Relaxed surfaces of C9Zr6Al6Sb2Na (P-3m1)

Miller indices refer to the conventional cell with roughly a = 3.4 Å, c = 34.6 Å. A slab's termination, or an adsorbate's site, needn't be the most stable one. Unless it was free, the lattice is the bulk crystal's, which may come from another functional.

A (0001) slab (12 Al, 18 C, 2 Na, 4 Sb and 12 Zr atoms), relaxed in r2SCAN+rVV10:
48
Lattice="3.3614 0 0 0 5.8222 0 0 0 49.3444" pbc="T T F"
Na 0 0.024 7.5
Sb 1.681 0.971 10.009
Sb 0 3.867 9.981
Zr 0 1.942 12.352
Zr 1.681 4.848 12.353
C 0 0 13.583
C 1.681 2.908 13.584
Zr 1.681 0.968 14.916
Zr 0 3.88 14.916
C 0 1.94 16.454
C 1.681 4.85 16.45
Al 1.681 2.91 17.142
Al 0 5.82 17.142
C 1.681 2.91 19.139
C 0 5.821 19.139
Al 0 1.939 19.151
Al 1.681 4.851 19.159
Al 0 0.001 21.141
Al 1.681 2.91 21.141
C 0 1.939 21.815
C 1.681 4.85 21.811
Zr 1.681 0.973 23.375
Zr 0 3.884 23.375
C 0 0 24.672
C 1.681 2.911 24.672
Zr 0 1.938 25.969
Zr 1.681 4.849 25.97
C 1.681 0.972 27.53
C 0 3.883 27.533
Al 0 0.001 28.203
Al 1.681 2.91 28.203
C 0 0.001 30.206
Al 1.681 0.972 30.193
C 1.681 2.912 30.205
Al 0 3.883 30.185
Al 0 0.001 32.203
Al 1.681 2.913 32.203
C 1.681 0.971 32.89
C 0 3.883 32.894
Zr 0 1.943 34.428
Zr 1.681 4.854 34.428
C 0 0.003 35.761
C 1.681 2.911 35.761
Zr 1.681 0.969 36.993
Zr 0 3.886 36.991
Sb 0 1.94 39.336
Sb 1.681 4.866 39.364
Na 1.681 2.887 41.844

A (10-10) slab (24 Al, 36 C, 4 Na, 8 Sb and 24 Zr atoms), relaxed in r2SCAN+rVV10 with the first 48 atoms held:
96
Lattice="3.3614 0 0 0 34.3444 0 0 0 29.5555" pbc="T T F"
C 1.681 2.857 12.352
Al 1.681 5.523 12.352
C 1.681 8.219 12.352
Zr 1.681 12.31 12.352
Sb 1.681 19.685 12.352
Zr 1.681 24.586 12.352
Zr 1.681 33.047 12.352
C 0 0 13.322
Al 0 3.532 13.322
C 0 5.534 13.322
Al 0 7.532 13.322
C 0 11.093 13.322
Na 0 17.172 13.322
C 0 23.251 13.322
Al 0 26.812 13.322
C 0 28.811 13.322
Al 0 30.812 13.322
Zr 1.681 1.297 14.293
Zr 1.681 9.759 14.293
Sb 1.681 14.659 14.293
Zr 1.681 22.034 14.293
C 1.681 26.125 14.293
Al 1.681 28.822 14.293
C 1.681 31.487 14.293
C 0 2.857 15.263
Al 0 5.523 15.263
C 0 8.219 15.263
Zr 0 12.31 15.263
Sb 0 19.685 15.263
Zr 0 24.586 15.263
Zr 0 33.047 15.263
C 1.681 0 16.233
Al 1.681 3.532 16.233
C 1.681 5.534 16.233
Al 1.681 7.532 16.233
C 1.681 11.093 16.233
Na 1.681 17.172 16.233
C 1.681 23.251 16.233
Al 1.681 26.812 16.233
C 1.681 28.811 16.233
Al 1.681 30.812 16.233
Zr 0 1.297 17.204
Zr 0 9.759 17.204
Sb 0 14.659 17.204
Zr 0 22.034 17.204
C 0 26.125 17.204
Al 0 28.822 17.204
C 0 31.487 17.204
C 0 28.833 7.521
Al 0 26.903 7.711
Al 0 30.759 7.73
Sb 1.681 14.287 8.216
Al 1.681 28.813 8.447
C 1.681 26.125 8.473
C 1.681 31.554 8.485
Zr 0 12.155 9.49
Zr 0 24.629 9.583
Zr 0 33.052 9.596
Na 1.681 17.149 9.973
C 1.681 0.001 10.432
C 1.681 11.017 10.421
C 1.681 23.289 10.399
Al 1.681 26.839 10.407
C 1.681 28.823 10.433
Al 1.681 30.806 10.403
Sb 0 14.614 11.127
C 0 26.121 11.347
C 0 31.535 11.344
Zr 0 22.057 11.379
Al 0 28.807 11.388
Zr 0 1.316 11.492
Zr 0 9.703 11.512
Zr 1.681 24.642 18.044
Zr 1.681 33.029 18.064
C 1.681 2.809 18.211
Al 1.681 5.538 18.168
C 1.681 8.223 18.209
Zr 1.681 12.287 18.176
Sb 1.681 19.731 18.428
C 0 -0.001 19.124
C 0 5.521 19.123
Al 0 7.505 19.148
C 0 23.328 19.135
Al 0 3.539 19.152
C 0 11.056 19.156
Na 0 17.195 19.583
Zr 1.681 1.293 19.959
Zr 1.681 9.716 19.972
Zr 1.681 22.189 20.066
C 0 2.79 21.071
Al 0 5.531 21.109
C 0 8.219 21.083
Sb 0 20.057 21.339
Al 1.681 3.585 21.826
Al 1.681 7.442 21.845
C 1.681 5.511 22.035

A (10-11) slab (24 Al, 36 C, 4 Na, 8 Sb and 24 Zr atoms), relaxed in r2SCAN+rVV10 with the first 59 atoms held:
96
Lattice="3.3614 0 0 1.6807 34.4675 0 0 0 30.7758" pbc="T T F"
Sb 1.681 19.205 11.733
C 3.361 31.047 11.762
C 3.361 10.562 11.974
Zr 1.681 0.719 12.113
Zr 1.681 24.088 12.146
Na 3.361 16.619 12.487
Zr 1.681 9.15 12.828
Zr 1.681 32.519 12.861
C 3.361 22.677 13.001
C 3.361 2.191 13.212
Sb 1.681 14.033 13.242
Al 3.361 26.225 13.301
Al 3.361 4.847 13.437
C 3.361 28.216 13.47
Al 3.361 30.211 13.639
C 3.361 7.534 13.665
Zr 1.681 21.382 13.865
C 3.361 33.73 13.938
Zr 3.361 11.61 14.01
Al 1.681 2.782 14.236
C 1.681 25.458 14.21
C 1.681 4.776 14.405
Al 1.681 28.145 14.438
Al 1.681 6.768 14.574
Sb 3.361 18.959 14.633
C 1.681 30.801 14.663
C 1.681 10.316 14.874
Zr 3.361 0.473 15.014
Zr 3.361 23.842 15.047
Na 1.681 16.373 15.388
Zr 3.361 8.904 15.729
Zr 3.361 32.273 15.762
C 1.681 22.431 15.901
C 1.681 1.945 16.113
Sb 3.361 13.787 16.143
Al 1.681 25.979 16.202
Al 1.681 4.601 16.338
C 1.681 27.97 16.371
Al 1.681 29.965 16.54
C 1.681 7.288 16.566
Zr 3.361 21.136 16.765
C 1.681 33.484 16.838
Zr 1.681 11.364 16.911
Al 3.361 2.536 17.137
C 3.361 25.212 17.111
C 3.361 4.53 17.306
Al 3.361 27.899 17.339
Al 3.361 6.522 17.474
Sb 1.681 18.713 17.534
C 3.361 30.555 17.564
C 3.361 10.07 17.775
Zr 1.681 0.227 17.915
Zr 1.681 23.596 17.948
Na 3.361 16.127 18.289
Zr 1.681 8.658 18.629
Zr 1.681 32.027 18.663
C 3.361 22.185 18.802
C 3.361 1.699 19.013
Sb 1.681 13.541 19.043
Al 3.361 26.769 7.72
C 3.361 28.705 7.692
Al 3.361 30.604 8.061
C 1.681 25.931 8.418
Al 1.681 28.613 8.615
C 1.681 31.326 8.887
Zr 3.361 24.351 9.394
C 1.681 22.946 10.098
Zr 3.361 32.709 10.108
Sb 3.361 14.108 10.235
Al 1.681 26.487 10.407
C 1.681 28.457 10.594
Al 1.681 30.429 10.744
Zr 3.361 21.638 10.984
C 1.681 33.969 11.019
Zr 1.681 11.853 11.211
C 3.361 25.684 11.277
Al 3.361 28.392 11.547
Al 3.361 4.355 19.229
C 3.361 7.058 19.499
Zr 1.681 20.857 19.565
Zr 3.361 11.101 19.804
C 3.361 33.244 19.757
Al 1.681 2.316 20.031
C 1.681 4.288 20.183
Al 1.681 6.257 20.37
Zr 3.361 0.037 20.667
C 1.681 9.797 20.68
Sb 3.361 18.839 21.013
Na 1.681 16.232 21.313
Zr 3.361 8.392 21.381
C 1.681 1.42 21.889
Al 1.681 4.129 22.162
C 1.681 6.813 22.36
Al 3.361 2.14 22.715
C 3.361 4.038 23.086
Al 3.361 5.975 23.053

A (01-11) slab (24 Al, 36 C, 4 Na, 8 Sb and 24 Zr atoms), relaxed in r2SCAN+rVV10 with the first 50 atoms held:
96
Lattice="3.3614 0 0 -1.6807 34.4675 0 0 0 29.4764" pbc="T T F"
C 0 3.011 11.795
C 0 26.36 11.763
C 1.681 11.299 12.066
Zr 0 22.284 12.109
Zr 1.681 33.339 12.146
Al 1.681 7.751 12.367
C 1.681 5.76 12.536
Al 1.681 3.765 12.705
Sb 0 14.935 12.732
Zr 1.681 24.908 12.86
C 1.681 0.246 13.003
Zr 0 10.052 13.146
Sb 1.681 20.025 13.274
Al 0 31.194 13.301
C 0 29.2 13.47
Al 0 27.208 13.639
Zr 0 1.62 13.86
Zr 1.681 12.676 13.897
C 0 23.66 13.94
C 1.681 8.599 14.243
C 1.681 31.948 14.211
Al 1.681 29.292 14.436
Al 1.681 5.913 14.47
Na 0 17.603 14.453
C 1.681 3.257 14.696
C 1.681 26.606 14.664
C 0 11.545 14.967
Zr 1.681 22.529 15.01
Zr 0 33.585 15.046
Al 0 7.997 15.268
C 0 6.006 15.436
Al 0 4.011 15.605
Sb 1.681 15.18 15.633
Zr 0 25.154 15.761
C 0 0.492 15.904
Zr 1.681 10.297 16.046
Sb 0 20.271 16.175
Al 1.681 31.44 16.202
C 1.681 29.445 16.371
Al 1.681 27.454 16.54
Zr 1.681 1.866 16.761
Zr 0 12.922 16.798
C 1.681 23.906 16.841
C 0 8.845 17.143
C 0 32.194 17.112
Al 0 29.538 17.337
Al 0 6.159 17.371
Na 1.681 17.848 17.354
C 0 3.502 17.596
C 0 26.852 17.565
C 0 28.724 7.693
Al 0 30.662 7.734
Al 0 26.82 8.054
Zr 1.681 11.904 8.166
C 1.681 31.521 8.418
Al 1.681 28.78 8.619
C 1.681 26.116 8.884
C 0 10.951 9.15
Sb 1.681 14.502 9.188
Zr 0 33.102 9.397
C 0 0.007 10.119
Zr 0 24.715 10.115
Zr 1.681 9.765 10.432
Al 1.681 30.939 10.393
C 1.681 28.968 10.595
Al 1.681 26.991 10.753
Zr 0 12.485 10.99
C 1.681 23.439 11.028
Zr 1.681 1.374 11.057
Na 1.681 17.061 11.06
C 0 31.741 11.271
C 0 8.435 11.376
Al 0 29.046 11.545
Al 0 5.404 11.633
Zr 1.681 33.81 17.84
C 1.681 11.733 17.856
Zr 0 22.751 17.885
Al 1.681 8.22 18.154
C 1.681 6.247 18.315
Al 1.681 4.278 18.501
Zr 1.681 25.433 18.525
Sb 0 15.441 18.663
C 1.681 0.747 18.779
Zr 0 10.501 18.796
Sb 1.681 20.57 19.308
Zr 0 2.115 19.496
C 0 24.21 19.712
C 1.681 9.09 20.026
Al 1.681 6.444 20.288
C 1.681 3.685 20.473
Na 0 18.097 20.57
Zr 1.681 23.147 20.728
Al 0 8.395 20.859
Al 0 4.55 21.158
C 0 6.486 21.213
Sb 0 21.114 22.15

A (01-12) slab (24 Al, 36 C, 4 Na, 8 Sb and 24 Zr atoms), relaxed in r2SCAN+rVV10 with the first 54 atoms held:
96
Lattice="3.3614 0 0 0 34.8344 0 0 0 29.6388" pbc="T T F"
Al 1.681 27.895 11.773
Sb 1.681 15.588 11.891
C 0 32.666 11.948
C 1.681 3.628 11.95
Sb 0 20.706 12.008
Al 0 8.399 12.125
C 1.681 24.384 12.368
Al 0 30.038 12.394
C 0 6.429 12.459
Zr 1.681 34.366 12.644
Zr 1.681 10.757 12.71
Al 0 4.455 12.794
C 0 27.38 12.845
Zr 0 13.434 13.24
C 0 0.973 13.384
Na 1.681 18.39 13.384
Zr 0 23.346 13.528
C 0 9.401 13.924
Al 0 32.325 13.975
Zr 1.681 2.414 14.124
Zr 1.681 26.024 14.059
C 0 30.352 14.309
Al 0 6.742 14.375
C 1.681 12.397 14.4
Al 0 28.381 14.643
C 0 4.114 14.82
Sb 0 16.075 14.761
C 1.681 33.153 14.819
Sb 1.681 21.192 14.878
Al 1.681 8.886 14.996
C 0 24.871 15.238
C 1.681 6.915 15.33
Al 1.681 30.525 15.264
Zr 0 0.018 15.515
Zr 0 11.243 15.58
Al 1.681 4.942 15.664
C 1.681 27.866 15.715
Zr 1.681 13.921 16.11
C 1.681 1.46 16.254
Na 0 18.877 16.254
Zr 1.681 23.833 16.399
C 1.681 9.887 16.794
Al 1.681 32.812 16.845
Zr 0 26.51 16.929
Zr 0 2.901 16.994
Al 1.681 7.229 17.245
C 1.681 30.838 17.179
C 0 12.883 17.271
Al 1.681 28.868 17.513
Sb 1.681 16.561 17.631
C 1.681 4.601 17.69
Sb 0 21.679 17.748
C 0 33.639 17.689
Al 0 9.373 17.866
Zr 0 12.213 7.6
Sb 0 14.889 8.429
Al 0 31.317 8.485
C 1.681 11.33 8.648
C 0 29.381 8.595
Al 0 27.507 9.11
C 1.681 32.232 9.097
Al 1.681 29.515 9.511
Zr 0 33.882 9.94
Zr 0 10.244 10.023
C 1.681 26.868 9.991
Na 0 17.682 10.179
Zr 1.681 13 10.361
C 1.681 0.483 10.534
C 1.681 9.003 11.079
Al 1.681 31.813 11.114
Zr 0 25.569 11.335
Zr 0 1.927 11.351
C 0 11.907 11.516
C 1.681 29.863 11.46
Al 1.681 5.992 11.589
Al 0 31.275 18.05
C 1.681 25.36 18.122
C 0 7.404 18.179
Zr 1.681 0.505 18.288
Zr 1.681 11.698 18.303
Al 0 5.454 18.525
C 0 28.264 18.559
C 0 1.95 19.105
Zr 0 24.268 19.278
Na 1.681 19.585 19.46
C 0 10.399 19.648
Zr 1.681 27.023 19.616
Zr 1.681 3.385 19.698
Al 0 7.753 20.128
C 0 5.035 20.542
Al 1.681 9.76 20.529
C 1.681 7.886 21.044
C 0 25.937 20.991
Al 1.681 5.95 21.153
Sb 1.681 22.378 21.21
Zr 1.681 25.054 22.038

A (10-13) slab (24 Al, 36 C, 4 Na, 8 Sb and 24 Zr atoms), relaxed in r2SCAN+rVV10 with the first 55 atoms held:
96
Lattice="3.3614 0 0 1.6807 35.4374 0 0 0 29.9978" pbc="T T F"
Al 3.361 26.976 11.757
C 1.681 0.138 11.941
C 1.681 8.599 12.09
C 1.681 32.568 12.178
C 3.361 21.099 12.265
C 3.361 29.56 12.414
Al 1.681 2.722 12.598
Zr 3.361 7.066 12.702
Zr 1.681 19.681 12.906
Al 3.361 0.553 13.048
Al 3.361 24.55 13.143
C 1.681 5.335 13.263
Sb 3.361 17.165 13.267
Zr 3.361 33.586 13.438
C 3.361 2.493 13.541
Na 1.681 14.49 13.588
C 3.361 26.487 13.635
Zr 1.681 30.832 13.739
Sb 3.361 11.816 13.909
C 1.681 23.646 13.914
Al 3.361 4.43 14.034
Al 3.361 28.427 14.128
Zr 1.681 9.3 14.271
Zr 3.361 21.914 14.475
Al 1.681 26.259 14.578
C 1.681 34.858 14.763
C 3.361 7.881 14.911
C 3.361 31.85 14.999
C 1.681 20.382 15.086
C 1.681 28.842 15.235
Al 3.361 2.004 15.419
Zr 1.681 6.349 15.523
Zr 3.361 18.963 15.727
Al 3.361 35.273 15.869
Al 1.681 23.833 15.964
C 3.361 4.617 16.084
Sb 1.681 16.448 16.088
Zr 1.681 32.868 16.259
C 1.681 1.776 16.363
Na 3.361 13.773 16.41
C 1.681 25.77 16.457
Zr 3.361 30.115 16.56
Sb 1.681 11.098 16.731
C 3.361 22.928 16.735
Al 1.681 3.713 16.855
Al 1.681 27.71 16.95
Zr 3.361 8.582 17.092
Zr 1.681 21.197 17.296
Al 3.361 25.541 17.4
C 3.361 34.141 17.584
C 1.681 7.164 17.733
C 1.681 31.133 17.82
C 3.361 19.665 17.908
C 3.361 28.125 18.057
Al 1.681 1.287 18.241
Al 3.361 26.028 7.765
C 3.361 27.918 8.014
C 1.681 25.01 8.29
Al 3.361 29.87 8.257
Zr 1.681 32.196 8.348
Al 1.681 27.826 8.933
Zr 3.361 23.39 9
C 3.361 33.24 9.407
C 1.681 21.888 9.501
C 1.681 30.321 9.591
Sb 1.681 17.985 10.121
Zr 3.361 20.442 10.088
Na 3.361 15.183 10.221
Al 1.681 25.315 10.327
Sb 1.681 12.337 10.627
C 1.681 27.22 10.826
Zr 1.681 34.294 10.753
Zr 3.361 31.498 10.97
C 3.361 24.355 11.074
Al 1.681 29.142 11.312
Zr 3.361 10.023 11.548
Zr 1.681 22.623 11.729
Zr 3.361 5.652 18.26
Zr 1.681 18.238 18.455
Al 1.681 34.564 18.683
C 1.681 3.909 18.92
Zr 3.361 32.175 18.946
C 3.361 1.058 19.158
Sb 3.361 15.926 19.365
Al 3.361 2.97 19.643
Na 1.681 13.081 19.768
Zr 1.681 7.816 19.914
Sb 3.361 10.275 19.875
C 1.681 33.382 20.37
C 3.361 6.366 20.509
Zr 1.681 4.883 20.985
Al 3.361 0.557 21.075
Al 3.361 33.948 21.304
C 3.361 3.19 21.698
C 1.681 0.329 21.974
Al 1.681 2.241 22.25

A (01-13) slab (24 Al, 36 C, 4 Na, 8 Sb and 24 Zr atoms), relaxed in r2SCAN+rVV10 with the first 49 atoms held:
96
Lattice="3.3614 0 0 -1.6807 35.4374 0 0 0 29.389" pbc="T T F"
Al 0 28.889 11.752
C 1.681 7.726 12.128
Sb 0 19.556 12.123
C 1.681 23.252 12.185
C 0 34.72 12.272
C 0 10.751 12.36
Sb 1.681 14.446 12.421
C 0 26.276 12.417
Al 1.681 5.113 12.792
Zr 0 0.779 12.893
Al 0 31.297 13.143
Al 0 7.3 13.237
C 1.681 2.53 13.449
Zr 0 22.311 13.425
Zr 1.681 9.697 13.629
C 0 29.357 13.636
C 0 5.363 13.73
Na 1.681 17.36 13.683
Zr 1.681 25.023 13.737
Zr 0 12.409 13.941
C 1.681 32.19 13.917
Al 0 27.42 14.128
Al 0 3.423 14.223
Zr 0 33.941 14.473
Al 1.681 29.607 14.574
C 0 8.444 14.949
Sb 1.681 20.274 14.944
C 0 23.969 15.006
C 0 0 15.094
C 1.681 11.468 15.181
Sb 0 15.164 15.243
C 1.681 26.994 15.238
Al 0 5.831 15.613
Zr 1.681 1.496 15.714
Al 1.681 32.014 15.964
Al 1.681 8.017 16.059
Zr 1.681 23.029 16.246
C 0 3.247 16.27
Zr 0 10.414 16.45
Na 0 18.077 16.504
C 1.681 30.074 16.457
C 1.681 6.08 16.551
Zr 0 25.741 16.558
C 0 32.908 16.738
Zr 1.681 13.126 16.762
Al 1.681 28.137 16.95
Al 1.681 4.14 17.044
Zr 1.681 34.658 17.294
Al 0 30.324 17.395
Al 0 29.842 7.742
C 0 27.924 8.019
C 1.681 30.786 8.291
Zr 0 10.791 8.395
Al 0 26.107 8.694
Al 1.681 28.158 8.915
Sb 0 13.507 9.039
Zr 0 32.52 9.013
C 1.681 10.064 9.538
C 1.681 33.933 9.497
C 0 6.892 9.595
C 1.681 25.534 9.624
Al 0 4.933 9.963
Zr 1.681 0.084 10.193
Al 1.681 30.562 10.338
Al 1.681 6.682 10.401
Na 0 16.415 10.56
C 0 1.598 10.697
Zr 0 8.871 10.811
C 1.681 28.647 10.837
C 1.681 4.595 10.852
Zr 1.681 11.726 11.127
Zr 0 24.355 11.057
C 0 31.491 11.071
Al 1.681 2.685 11.295
Al 1.681 26.72 11.311
Zr 1.681 33.225 11.733
C 1.681 9.197 17.79
C 1.681 0.721 17.919
Sb 0 21.095 17.853
C 1.681 24.725 17.852
C 0 12.093 17.991
C 0 27.753 18.048
Sb 1.681 15.902 18.142
Zr 0 2.22 18.391
Al 1.681 6.656 18.438
C 1.681 3.857 19.09
Al 0 8.713 19.098
Zr 1.681 11.041 19.077
Zr 0 23.769 19.112
Zr 1.681 26.52 19.212
C 0 6.766 19.358
Al 0 4.872 19.61
Na 1.681 19.115 19.655
C 0 25.59 20.662
Sb 1.681 22.071 21.222
Zr 1.681 24.808 21.802

A (01-14) slab (24 Al, 36 C, 4 Na, 8 Sb and 24 Zr atoms), relaxed in r2SCAN+rVV10:
96
Lattice="3.3614 0 0 0 36.2647 0 0 0 27.5002" pbc="T T F"
Zr 0 12.192 7.572
Sb 0 14.935 7.947
Al 1.681 31.99 8.314
C 1.681 30.139 8.73
C 1.681 11.585 8.783
C 0 32.993 8.799
Al 1.681 28.24 9.113
C 0 8.445 9.157
Zr 0 25.957 9.218
Na 0 17.813 9.272
Zr 1.681 34.699 9.359
Al 0 6.514 9.553
Al 0 30.355 9.63
C 0 36.176 9.725
Al 1.681 8.296 9.998
Zr 1.681 1.523 10.236
Zr 0 10.529 10.157
Zr 1.681 13.381 10.237
C 1.681 24.944 10.341
C 1.681 6.129 10.419
Sb 0 21.063 10.415
C 0 27.812 10.434
C 0 3.095 10.573
Al 0 32.853 10.877
Al 1.681 4.227 10.98
Sb 1.681 16.092 11.336
C 0 12.528 11.545
Zr 0 23.938 11.537
C 0 30.984 11.514
C 1.681 33.903 11.485
C 1.681 9.572 11.585
Zr 1.681 26.708 11.866
Zr 0 35.653 11.985
Al 0 29.072 12.065
Na 1.681 18.968 12.249
C 1.681 0.929 12.399
Al 1.681 6.57 12.355
Al 1.681 31.151 12.481
Al 0 9.048 12.617
Zr 0 2.513 12.847
Zr 1.681 11.53 12.891
Zr 0 14.294 13.082
Sb 1.681 21.911 13.089
C 0 25.647 13.143
C 1.681 4.351 13.204
C 0 7.126 13.221
C 1.681 28.779 13.205
Al 1.681 33.809 13.538
Al 0 5.26 13.963
C 0 10.29 14.296
C 1.681 31.943 14.279
C 0 34.718 14.297
C 1.681 13.421 14.358
Sb 0 17.158 14.411
Zr 1.681 24.775 14.418
Zr 0 27.539 14.61
Zr 1.681 0.291 14.653
Al 1.681 30.021 14.883
Al 0 7.918 15.02
C 0 1.875 15.101
Al 0 32.499 15.145
Na 0 20.101 15.251
Al 1.681 9.997 15.435
Zr 1.681 3.416 15.515
Zr 0 12.361 15.634
C 0 29.497 15.915
C 0 5.166 16.015
C 1.681 8.085 15.986
Zr 1.681 15.131 15.963
C 1.681 26.541 15.955
Sb 0 22.977 16.164
Al 0 34.842 16.52
Al 1.681 6.216 16.623
C 1.681 35.974 16.927
C 1.681 11.257 17.066
Sb 1.681 18.006 17.085
C 0 32.94 17.081
C 0 14.125 17.16
Zr 0 1.281 17.264
Zr 0 25.688 17.264
Zr 1.681 28.54 17.343
Al 0 30.773 17.503
C 1.681 2.893 17.775
Al 1.681 8.714 17.87
Al 1.681 32.555 17.947
Zr 0 4.37 18.141
Na 1.681 21.256 18.229
Zr 1.681 13.112 18.282
C 1.681 30.624 18.343
Al 0 10.829 18.387
C 1.681 6.075 18.701
C 0 27.484 18.718
C 0 8.93 18.77
Al 0 7.079 19.186
Sb 1.681 24.134 19.553
Zr 1.681 26.877 19.928
